Relaxed surfaces of Bi2SO5 (P1)

Miller indices refer to the conventional cell with roughly a = 4.2 Å, b = 4.3 Å, c = 7.2 Å, alpha = 106.4°, beta = 99.8°, gamma = 90.8°. A slab's termination, or an adsorbate's site, needn't be the most stable one. Unless it was free, the lattice is the bulk crystal's, which may come from another functional.

A (10-1) slab (6 Bi, 15 O and 3 S atoms), relaxed in r2SCAN with the first 8 atoms held:
24
Lattice="4.2438 0 0 -2.0049 7.1962 0 0 0 25.1104" pbc="T T F"
O -1.28 4.885 11.034
S 1.469 4.918 11.141
O 1.078 3.459 11.508
O 3.587 1.499 12.267
O 1.154 5.671 12.43
Bi 1.693 0.464 12.589
Bi -0.332 3.342 13.349
O 1.422 2.304 14.077
S 1.943 3.166 7.33
O -0.793 2.981 7.398
O 1.556 1.866 8.218
O 1.625 4.307 8.273
O 1.758 7.099 8.679
Bi -0.179 6.167 8.965
Bi -0.314 1.844 9.428
O 1.572 0.516 10.457
O -1.352 6.35 15.178
O 0.918 4.971 15.264
S 1.405 6.465 15.337
O -0.687 2.79 15.897
Bi 1.556 1.869 16.229
O 1.143 6.794 16.811
Bi -0.35 4.588 17.063
O 1.412 3.531 17.583

A (10-1) slab (6 Bi, 15 O and 3 S atoms), relaxed in r2SCAN with the first 8 atoms held:
24
Lattice="4.2438 0 0 -2.0049 7.1962 0 0 0 25.1118" pbc="T T F"
Bi -0.188 1.679 11.034
O 1.565 0.641 11.762
O -1.28 4.885 12.522
S 1.469 4.918 12.629
O 1.078 3.459 12.996
O 3.587 1.499 13.756
O 1.154 5.671 13.919
Bi 1.693 0.464 14.078
O 2.76 2.107 7.521
Bi 3.649 0.032 7.792
O -0.224 6.379 8.231
S 1.808 2.983 8.362
O 0.928 1.873 9.039
O 2.572 3.563 9.529
O 1.768 6.98 9.957
Bi -0.304 5.925 10.493
Bi -0.533 3.162 15.23
O 1.581 2.3 15.494
O -0.496 6.849 16.396
O 3.709 1.789 16.864
S -1.621 5.877 17.198
O -0.89 4.589 17.39
Bi 1.503 1.471 17.599
O -1.625 6.665 18.487

A (100) slab (6 Bi, 15 O and 3 S atoms), relaxed in r2SCAN with the first 8 atoms held:
24
Lattice="4.2438 0 0 -1.8616 6.714 0 0 0 25.4323" pbc="T T F"
Bi -0.169 3.257 11.307
O 1.725 4.293 11.627
O -0.784 6.338 12.112
O 2.964 1.068 12.53
S 1.469 1.035 12.637
O -0.44 3.931 13.575
Bi 2.051 5.199 13.563
O 1.154 0.925 14.126
Bi -0.347 4.515 7.645
O 2.041 0.419 8.064
O 3.413 2.402 8.165
O 1.852 4.925 8.197
S 1.91 1.917 8.284
O -0.281 4.985 9.735
O 1.632 2.069 9.771
Bi 1.729 6.02 10.028
O 1.588 3.631 15.515
Bi -0.38 2.482 15.577
O -1.142 5.797 16.004
O 2.69 0.348 16.653
S 1.21 0.316 16.88
O -0.549 3.434 17.455
Bi 1.913 4.592 17.475
O -0.929 6.533 18.263

A (101) slab (16 Bi, 40 O and 8 S atoms), relaxed in r2SCAN with the first 26 atoms held:
64
Lattice="8.4876 0 0 -1.7182 8.5347 0 0 0 27.2883" pbc="T T F"
O -0.297 2.213 11.389
O 3.947 2.213 11.389
Bi 2.194 3.333 11.985
Bi 6.438 3.333 11.985
Bi 4.075 0.069 12.282
Bi 8.319 0.069 12.282
O 1.246 6.096 12.311
O 5.49 6.096 12.311
S -0.249 6.016 12.389
S 3.994 6.016 12.389
O 1.725 0.825 13.058
O 5.969 0.825 13.058
O -0.564 5.208 13.644
O 3.68 5.208 13.644
O 3.46 2.391 14.461
O 7.704 2.391 14.461
O 2.086 8.112 14.596
O 6.329 8.112 14.596
Bi 2.051 0.697 15.192
Bi 6.294 0.697 15.192
O 1.103 3.46 15.518
O 5.346 3.46 15.518
Bi 2.213 5.967 15.489
Bi 6.457 5.967 15.489
S -0.393 3.38 15.596
S 3.851 3.38 15.596
O 3.285 7.135 7.289
O 5.739 7.188 7.474
S 4.477 7.853 7.947
O 1.877 0.806 8.029
O -0.413 4.223 8.176
O 0.049 6.902 8.322
O 4.24 4.501 8.467
Bi 6.604 5.454 8.953
Bi 2.646 5.799 8.997
S 0.209 8.22 8.975
Bi -0.045 2.382 9.112
Bi 4.114 2.485 9.153
O 4.276 7.329 9.441
O 1.524 8.228 9.678
O 1.936 3.184 9.814
O 6.133 3.156 9.871
O -0.89 8.375 9.977
O -0.628 5.029 11.214
O 3.587 5.041 11.209
O -0.042 6.793 16.093
O 4.18 6.792 16.118
O 7.783 2.436 16.812
O 3.481 2.603 16.832
O 1.607 8.485 17.383
O 6.449 5.889 17.649
O 2.181 5.621 17.654
O 5.515 0.869 18.018
Bi -0.026 6.634 18.285
Bi 4.192 6.493 18.441
O 0.296 0.3 18.564
S 4.099 0.606 18.564
Bi 6.849 3.156 18.699
Bi 2.236 3.553 18.682
O 0.059 4.424 18.888
O 3.925 4.567 19.384
O 2.537 7.965 19.526
S -0.055 1.106 19.816
O 1.141 1.891 20.318

A (20-1) slab (12 Bi, 30 O and 6 S atoms), relaxed in r2SCAN with the first 22 atoms held:
48
Lattice="4.2438 0 0 0.3773 13.285 0 0 0 26.9383" pbc="T T F"
Bi 2.051 7.435 11.067
O 1.078 1.684 11.397
O 2.964 3.186 11.351
S 1.469 3.187 11.463
O 3.804 6.232 11.467
Bi 2.07 11.789 11.575
O 3.964 12.873 11.563
O 1.154 3.539 12.914
Bi 3.912 1.045 13.127
O 0.959 10.081 13.411
O 3.317 8.579 13.457
S 3.708 10.082 13.523
O 1.799 13.127 13.527
Bi 3.932 5.399 13.636
O 1.582 6.483 13.623
O 3.393 10.434 14.974
Bi 1.907 7.94 15.187
O 0.935 2.189 15.517
O 2.821 3.691 15.471
S 1.325 3.692 15.583
O 3.66 6.736 15.588
O 3.443 0.093 15.683
O 3.356 2.453 7.336
S 1.854 2.593 7.295
O 1.451 1.085 7.628
Bi 1.974 11.458 7.622
O 4.099 12.32 7.616
O 1.5 3.303 8.609
O 0.984 9.598 8.708
Bi 3.918 0.658 8.955
S 3.765 9.55 9.134
O 3.493 8.054 9.321
O 1.89 12.506 9.418
Bi 4.113 4.844 9.677
O 1.735 5.863 9.741
O 3.699 10.127 10.526
Bi 1.886 12.273 15.859
O 1.049 4.006 17.052
Bi 3.834 1.489 17.191
O 2.999 9.138 17.347
O 1.325 0.385 17.538
O 1.455 6.921 17.496
O 0.724 10.533 17.578
Bi 3.724 5.927 17.668
S 3.49 10.581 17.809
Bi 1.807 8.428 19.083
O 3.566 7.268 19.341
O 3.218 10.508 19.283
